Relaxed crystal structures

NaSiP (P63mc), relaxed in r2SCAN+rVV10:
{"group": "P6_3mc", "cell": {"a": 3.525, "c": 11.279}, "sites": [["Na", "2b", "1/3", "2/3", 0], ["Si", "2a", 0, 0, 0.208], ["P", "2b", "1/3", "2/3", 0.3055]]}

CsGaP (C2/m), relaxed in r2SCAN+rVV10:
{"group": "C2/m", "cell": {"a": 23.544, "b": 3.951, "c": 14.889, "beta": 113.24}, "sites": [["Cs", "4i", 0.5994, 0, 0.2351], ["Cs", "4i", 0.2847, 0, 0.3277], ["Cs", "4i", -0.0373, 0, 0.3105], ["Ga", "4i", 0.0495, 0, 0.9771], ["Ga", "4i", 0.7026, 0, 0.0805], ["Ga", "4i", 0.6583, 0, 0.9002], ["P", "4i", 0.1555, 0, 0.1112], ["P", "4i", 0.5528, 0, 0.8817], ["P", "4i", 0.8118, 0, 0.161]]}
